Relaxed surfaces of LaNiP (P63/mmc)

Miller indices refer to the conventional cell with roughly a = 4.0 Å, c = 8.1 Å. A slab's termination, or an adsorbate's site, needn't be the most stable one. Unless it was free, the lattice is the bulk crystal's, which may come from another functional.

A (10-12) slab (10 La, 10 Ni and 10 P atoms), relaxed in r2SCAN:
30
Lattice="4.008 0 0 0 10.7868 0 0 0 27.1523" pbc="T T F"
P 0 6.25 8.019
Ni 2.004 0.745 8.19
La 2.004 8.439 8.203
La 0 3.206 8.317
P 0 0.032 8.606
Ni 2.004 5.401 8.664
Ni 0 9.386 10.42
P 2.004 3.958 10.472
La 2.004 0.904 10.925
La 0 6.3 10.966
Ni 0 3.216 11.317
P 2.004 8.624 11.308
P 0 1.77 13.127
Ni 2.004 7.171 13.121
La 2.004 4.085 13.576
La 0 9.479 13.576
Ni 2.004 1 14.031
P 0 6.401 14.025
Ni 0 4.955 15.836
P 2.004 10.333 15.844
La 0 1.871 16.187
La 2.004 7.266 16.227
P 2.004 4.212 16.681
Ni 0 9.572 16.733
Ni 2.004 2.769 18.488
P 0 8.138 18.546
La 0 4.964 18.835
La 2.004 10.519 18.949
Ni 2.004 7.426 18.962
P 0 1.921 19.133

A (11-24) slab (16 La, 16 Ni and 16 P atoms), relaxed in r2SCAN:
48
Lattice="6.9421 0 0 0 11.5074 0 0 0 25.7046" pbc="T T F"
La 0.063 0.291 7.926
La 6.879 6.044 7.926
P 5.786 3.224 7.961
P 1.156 8.978 7.961
Ni 1.004 2.909 8.147
Ni 5.938 8.663 8.147
Ni 4.694 1.622 9.178
La 3.437 4.496 9.196
Ni 2.248 7.376 9.178
La 3.505 10.25 9.196
P 2.428 1.632 9.277
P 4.514 7.385 9.277
Ni 1.189 0.24 10.639
Ni 5.753 5.994 10.639
P 5.806 0.245 10.671
P 1.136 5.998 10.671
La 0.009 3.126 10.771
La 6.933 8.879 10.771
La 3.484 1.736 12.138
Ni 2.294 4.604 12.107
P 4.61 4.606 12.085
La 3.458 7.49 12.138
P 2.333 10.36 12.085
Ni 4.648 10.358 12.107
La 6.929 0.339 13.566
P 1.139 3.223 13.62
Ni 5.765 3.224 13.598
La 0.013 6.093 13.566
Ni 1.177 8.978 13.598
P 5.804 8.976 13.62
La 3.48 4.703 14.933
La 3.462 10.457 14.933
P 4.608 1.83 15.033
P 2.335 7.584 15.033
Ni 2.282 1.835 15.066
Ni 4.661 7.588 15.066
P 1.043 0.443 16.427
P 5.899 6.197 16.427
Ni 5.719 0.453 16.526
La 6.908 3.333 16.508
Ni 1.223 6.207 16.526
La 0.034 9.086 16.508
Ni 4.475 4.92 17.558
Ni 2.467 10.673 17.558
P 2.315 4.604 17.744
P 4.627 10.358 17.744
La 3.408 1.784 17.778
La 3.534 7.538 17.778

A (10-13) slab (20 La, 20 Ni and 20 P atoms), relaxed in r2SCAN:
60
Lattice="8.016 0 0 2.004 13.289 0 0 0 26.4224" pbc="T T F"
La 8.017 0.4 7.978
Ni 8.016 2.952 8.238
Ni 4.009 2.836 8.316
P 1.998 2.345 8.865
P 6.019 2.341 8.866
La 2.038 5.378 8.982
La 5.976 5.37 8.987
P 2.004 8.427 9.285
P 6.012 8.403 9.295
Ni 4.001 7.43 9.735
Ni 8.023 7.437 9.738
La 4.033 10.513 9.936
La 7.991 10.515 9.935
Ni 2.009 0.355 10.036
Ni 6.007 0.353 10.036
P 2.004 12.732 10.768
P 6.012 12.789 10.86
La 4.008 2.556 11.108
La 8.017 2.561 11.193
P 4.005 5.645 11.229
P 8.018 5.625 11.191
Ni 2.006 4.724 11.918
Ni 6.01 4.728 11.918
La 2.001 7.827 12.173
La 6.015 7.819 12.186
Ni 2.004 10.952 12.211
Ni 6.012 10.958 12.244
P 4.003 10.025 12.944
P 8.021 10.029 12.947
La 4.008 13.134 13.211
La 8.016 13.134 13.211
P 6.007 2.95 13.476
P 2.009 2.953 13.478
Ni 4.008 2.027 14.212
Ni 8.016 2.021 14.179
La 4.011 5.151 14.25
La 8.014 5.159 14.236
Ni 4.006 8.254 14.505
Ni 8.018 8.25 14.505
P 2.007 7.333 15.193
P 6.01 7.353 15.231
La 6.011 10.417 15.229
La 2.004 10.423 15.314
P 8.016 0.19 15.563
P 4.008 0.247 15.654
Ni 4.003 12.624 16.387
Ni 8.021 12.626 16.386
La 1.979 2.466 16.486
La 6.037 2.463 16.488
Ni 2.011 5.548 16.688
Ni 6.005 5.541 16.684
P 4.008 4.552 17.137
P 8.016 4.575 17.127
La 3.974 7.6 17.44
La 8.052 7.608 17.436
P 4.014 10.634 17.557
P 8.009 10.638 17.556
Ni 2.003 10.143 18.106
Ni 6.012 10.026 18.184
La 6.011 12.578 18.444

A (20-23) slab (16 La, 16 Ni and 16 P atoms), relaxed in r2SCAN with the first 17 atoms held:
48
Lattice="4.008 0 0 2.004 19.5214 0 0 0 27.6286" pbc="T T F"
P 4.008 18.181 11.735
Ni 2.004 8.112 12.224
La 4.008 10.475 12.346
Ni 2.004 12.838 12.469
P 4.008 2.769 12.958
La 2.004 5.132 13.08
P 4.008 7.495 13.203
Ni 4.008 16.947 13.692
La 2.004 19.31 13.814
Ni 2.004 2.152 13.937
P 2.004 11.604 14.426
La 4.008 13.967 14.548
P 2.004 16.33 14.671
Ni 4.008 6.261 15.16
La 2.004 8.624 15.282
Ni 4.008 10.987 15.405
P 2.004 0.917 15.894
La 4.008 3.254 8.175
Ni 2.004 1.087 8.251
P 4.008 0.373 8.738
La 4.008 17.519 8.652
P 2.004 15.35 8.75
La 2.004 12.393 9.468
Ni 4.008 14.603 9.503
Ni 4.008 9.962 9.68
P 2.004 4.611 10.005
La 4.008 6.996 10.209
P 2.004 9.289 10.167
Ni 2.004 18.754 10.72
La 2.004 1.614 10.95
Ni 4.008 3.982 10.95
P 4.008 13.42 11.487
La 2.004 15.81 11.671
La 4.008 3.27 15.969
P 2.004 5.674 16.118
Ni 2.004 15.053 16.636
Ni 4.008 0.367 16.872
La 4.008 17.358 16.888
P 4.008 9.803 17.413
P 4.008 14.339 17.429
La 2.004 12.182 17.535
Ni 2.004 9.157 17.949
Ni 2.004 4.538 18.109
La 4.008 6.736 18.15
P 2.004 18.8 18.802
P 4.008 3.817 18.881
La 2.004 1.599 18.992
Ni 4.008 18.361 19.585
